Relaxed structures from a DFT study of F on O's site next to a vacancy of Si in SiO2 (P3221)

They can include metastable forms, forms that only their symmetry keeps from distorting, and reference structures, such as a clean host or a free molecule. Many lattices were held, and may come from another functional. Learned potentials proposed many of the starting structures, and made any amorphous part.

A supercell with the defect (1 F, 47 O and 23 Si atoms, charge -1), relaxed in r2SCAN:
71
Lattice="0 -8.5203 -5.416 0 8.5203 -5.416 9.8384 0 -5.416" pbc="T T T"
O 8.534 0.887 -13.624
Si 7.496 -0.037 -12.818
Si 9.684 -4.316 -12.748
Si 9.53 4.393 -12.427
O 6.326 0.854 -12.144
O 8.71 -3.362 -11.889
O 8.245 -0.808 -11.628
O 5.709 3.357 -11.63
O 3.222 -0.75 -11.539
O 8.593 5.39 -11.531
Si 3.752 -2.138 -10.946
Si 6.15 1.968 -10.931
Si 8.652 -2.146 -10.841
Si 8.637 6.711 -10.57
O 7.61 2.231 -10.261
O 7.601 -6.049 -10.162
O 5.169 -1.877 -10.226
O 2.835 2.768 -10.071
O 5.097 1.435 -9.854
O 2.709 -2.684 -9.826
O 7.619 -2.496 -9.65
Si 1.319 -2.253 -9.126
Si 8.632 1.857 -9.071
Si 8.701 -6.242 -8.998
Si 6.149 -2.29 -9.019
O 7.972 6.557 -9.03
Si 3.895 2.194 -8.924
O 4.96 3.662 -8.75
O 0.575 -3.571 -8.566
O 6.877 7.429 -8.552
O 3.214 0.647 -8.538
O 5.654 -3.654 -8.329
O 8.13 0.523 -8.312
O 8.768 3.03 -7.96
O 3.703 -5.334 -7.908
O 8.557 -5.041 -7.921
O 1.511 -1.233 -7.908
O 6.199 -1.163 -7.855
Si 2.388 0.011 -7.328
O 3.406 2.714 -7.324
Si 4.739 -4.338 -7.182
Si 7.115 -0.019 -7.185
Si 4.496 3.921 -7.227
O 3.878 5.352 -6.767
O 1.332 1.002 -6.598
O 6.196 1.16 -6.594
O 3.84 -3.231 -6.431
O 1.479 -7.352 -6.349
O 0.992 -4.83 -6.32
O 3.293 -0.648 -6.134
O 5.645 3.652 -6.083
O 0.589 3.5 -6.022
O 7.976 -0.585 -5.936
Si 1.222 2.128 -5.459
Si 1.447 -6.062 -5.373
Si 3.695 -2.017 -5.386
Si 6.149 2.275 -5.418
F 5.125 -1.773 -4.783
O 0.372 6.948 -4.846
O 0.245 -1.879 -4.748
O 2.614 2.457 -4.724
O 0.234 1.555 -4.302
O 5.133 1.799 -4.259
O 0.317 -6.28 -4.242
O 2.69 -2.392 -4.174
Si 3.678 2.025 -3.607
Si 1.235 -2.151 -3.509
O 3.259 0.655 -2.886
O 0.709 -3.386 -2.616
O 1.241 -0.898 -2.497
Si 2.299 0.052 -1.74

A supercell with the defect (1 F, 47 O and 23 Si atoms, charge -1), relaxed in HSE06:
71
Lattice="0 -8.5203 -5.416 0 8.5203 -5.416 9.8384 0 -5.416" pbc="T T T"
O 8.524 0.896 -13.618
Si 7.497 -0.041 -12.822
Si 9.695 -4.318 -12.748
Si 9.534 4.392 -12.422
O 6.333 0.842 -12.135
O 8.721 -3.374 -11.883
O 3.228 -0.76 -11.555
O 8.251 -0.823 -11.647
O 5.718 3.346 -11.647
O 8.603 5.37 -11.505
Si 3.75 -2.143 -10.955
Si 6.145 1.963 -10.934
Si 8.647 -2.152 -10.846
Si 8.63 6.699 -10.56
O 5.149 -1.877 -10.213
O 7.592 2.23 -10.247
O 7.585 -6.043 -10.146
O 2.814 2.761 -10.05
O 2.69 -2.691 -9.857
O 5.079 1.442 -9.871
O 7.601 -2.494 -9.671
Si 1.322 -2.248 -9.128
Si 8.63 1.863 -9.074
Si 8.692 -6.238 -8.995
Si 6.145 -2.28 -9.021
O 7.933 6.548 -9.041
Si 3.895 2.199 -8.921
O 4.956 3.656 -8.758
O 6.893 7.427 -8.561
O 0.589 -3.559 -8.549
O 3.243 0.653 -8.517
O 5.663 -3.634 -8.315
O 8.144 0.538 -8.297
O 8.781 3.042 -7.978
O 3.715 -5.313 -7.924
O 8.565 -5.034 -7.925
O 1.544 -1.229 -7.921
O 6.213 -1.147 -7.871
Si 2.412 0.006 -7.323
O 3.413 2.722 -7.324
Si 4.75 -4.334 -7.182
Si 7.128 -0.019 -7.184
Si 4.505 3.92 -7.234
O 3.902 5.352 -6.773
O 1.355 0.99 -6.593
O 6.212 1.152 -6.582
O 3.857 -3.24 -6.414
O 1.487 -7.364 -6.335
O 0.993 -4.849 -6.325
O 3.304 -0.666 -6.132
O 5.659 3.644 -6.102
O 0.596 3.485 -6.039
O 7.98 -0.61 -5.947
Si 1.221 2.119 -5.464
Si 1.439 -6.072 -5.367
Si 3.69 -2.029 -5.375
Si 6.147 2.274 -5.42
O 0.355 6.955 -4.823
O 0.225 -1.879 -4.734
F 5.101 -1.785 -4.738
O 2.598 2.455 -4.712
O 0.298 -6.287 -4.253
O 0.217 1.552 -4.325
O 5.119 1.806 -4.275
O 2.665 -2.404 -4.185
Si 3.676 2.037 -3.607
Si 1.223 -2.144 -3.507
O 3.268 0.676 -2.87
O 0.701 -3.365 -2.598
O 1.253 -0.883 -2.511
Si 2.307 0.056 -1.741

A supercell with the defect (1 F, 47 O and 23 Si atoms, charge -1), relaxed in PBEsol:
71
Lattice="0 -8.5203 -5.416 0 8.5203 -5.416 9.8384 0 -5.416" pbc="T T T"
O 8.542 0.851 -13.665
O 8.527 3.451 -13.309
Si 7.486 -0.04 -12.829
Si 9.669 -4.307 -12.747
Si 9.516 4.389 -12.424
O 6.314 0.88 -12.177
O 8.673 -3.349 -11.902
O 8.232 -0.778 -11.603
O 5.726 3.394 -11.607
O 3.209 -0.721 -11.512
O 8.574 5.401 -11.538
Si 3.752 -2.126 -10.95
Si 6.16 1.979 -10.937
Si 8.647 -2.134 -10.838
Si 8.634 6.72 -10.563
O 7.637 2.238 -10.28
O 7.62 -6.029 -10.188
O 5.184 -1.858 -10.243
O 2.863 2.776 -10.099
O 5.11 1.417 -9.86
O 2.718 -2.702 -9.824
O 7.635 -2.499 -9.622
Si 1.321 -2.251 -9.129
Si 8.643 1.852 -9.07
Si 8.705 -6.248 -9.002
Si 6.146 -2.291 -9.017
O 7.978 6.552 -9.012
Si 3.908 2.195 -8.928
O 4.989 3.639 -8.739
O 0.558 -3.575 -8.584
O 3.231 0.644 -8.541
O 6.866 7.386 -8.538
O 5.636 -3.671 -8.353
O 8.132 0.502 -8.327
O 3.695 -5.37 -7.876
O 1.517 -1.239 -7.895
O 8.751 3.021 -7.941
O 6.177 -1.171 -7.835
Si 2.392 0.02 -7.323
O 3.359 2.735 -7.338
Si 4.73 -4.339 -7.179
Si 7.107 -0.014 -7.186
Si 4.478 3.926 -7.223
O 3.873 5.384 -6.799
O 1.312 1.009 -6.608
O 6.181 1.184 -6.619
O 3.813 -3.22 -6.451
O 1.449 -7.33 -6.376
O 0.99 -4.792 -6.308
O 3.298 -0.622 -6.111
O 0.59 3.523 -5.997
O 5.612 3.673 -6.048
O 7.963 -0.561 -5.916
Si 1.236 2.139 -5.457
Si 1.453 -6.044 -5.379
Si 3.695 -2.012 -5.383
Si 6.149 2.283 -5.416
O 0.38 6.966 -4.856
O 0.261 -1.869 -4.773
F 5.138 -1.792 -4.782
O 2.649 2.471 -4.741
O 0.267 1.555 -4.277
O 0.341 -6.266 -4.221
O 2.7 -2.401 -4.157
O 5.162 1.77 -4.234
Si 3.69 2.005 -3.603
Si 1.229 -2.16 -3.511
O 3.245 0.617 -2.913
O 0.691 -3.416 -2.643
O 1.208 -0.917 -2.473
Si 2.278 0.052 -1.741

A supercell with the defect (1 F, 47 O and 23 Si atoms, charge -1), relaxed in RPBE:
71
Lattice="0 -8.5203 -5.416 0 8.5203 -5.416 9.8384 0 -5.416" pbc="T T T"
O 8.495 0.788 -13.723
O 8.53 3.39 -13.292
Si 7.45 -0.062 -12.824
Si 9.65 -4.299 -12.729
Si 9.504 4.373 -12.428
O 6.286 0.891 -12.189
O 8.644 -3.316 -11.914
O 8.22 -0.74 -11.569
O 5.744 3.426 -11.598
O 8.535 5.393 -11.564
O 3.223 -0.664 -11.487
Si 3.766 -2.088 -10.953
Si 6.171 1.996 -10.937
Si 8.648 -2.113 -10.827
Si 8.59 6.697 -10.555
O 7.661 2.241 -10.291
O 7.661 -6.007 -10.226
O 5.208 -1.825 -10.248
O 2.876 2.786 -10.117
O 2.721 -2.687 -9.837
O 5.134 1.428 -9.842
O 7.658 -2.495 -9.591
O 0.371 2.179 -9.612
Si 1.316 -2.256 -9.125
Si 8.647 1.851 -9.057
Si 8.713 -6.289 -9.015
Si 6.151 -2.287 -9.012
O 7.895 6.452 -9.02
Si 3.921 2.222 -8.929
O 5.025 3.696 -8.768
O 0.585 -3.6 -8.566
O 3.236 0.661 -8.528
O 6.799 7.313 -8.475
O 5.629 -3.684 -8.381
O 8.139 0.484 -8.326
O 3.699 -5.402 -7.856
O 1.505 -1.232 -7.891
O 8.725 3.025 -7.921
O 6.16 -1.178 -7.812
O 3.383 2.792 -7.353
Si 2.383 0.032 -7.318
Si 4.729 -4.34 -7.186
Si 7.099 -0.012 -7.178
Si 4.515 3.982 -7.25
O 3.898 5.444 -6.825
O 1.296 1.032 -6.609
O 6.174 1.208 -6.641
O 3.788 -3.211 -6.49
O 1.445 -7.299 -6.431
O 0.948 -4.766 -6.247
O 3.29 -0.605 -6.093
O 5.646 3.719 -6.061
O 0.593 3.55 -5.968
O 7.943 -0.55 -5.888
Si 1.453 -6.05 -5.377
Si 3.694 -2.015 -5.395
Si 1.239 2.154 -5.44
Si 6.171 2.314 -5.436
O 0.281 -1.85 -4.788
F 5.159 -1.814 -4.821
O 0.34 6.954 -4.835
O 2.67 2.484 -4.747
O 2.716 -2.425 -4.155
O 0.288 1.561 -4.242
O 5.196 1.787 -4.24
Si 3.711 1.994 -3.612
Si 1.236 -2.176 -3.516
O 3.265 0.582 -2.953
O 0.676 -3.447 -2.672
O 1.217 -0.947 -2.451
Si 2.289 0.059 -1.758
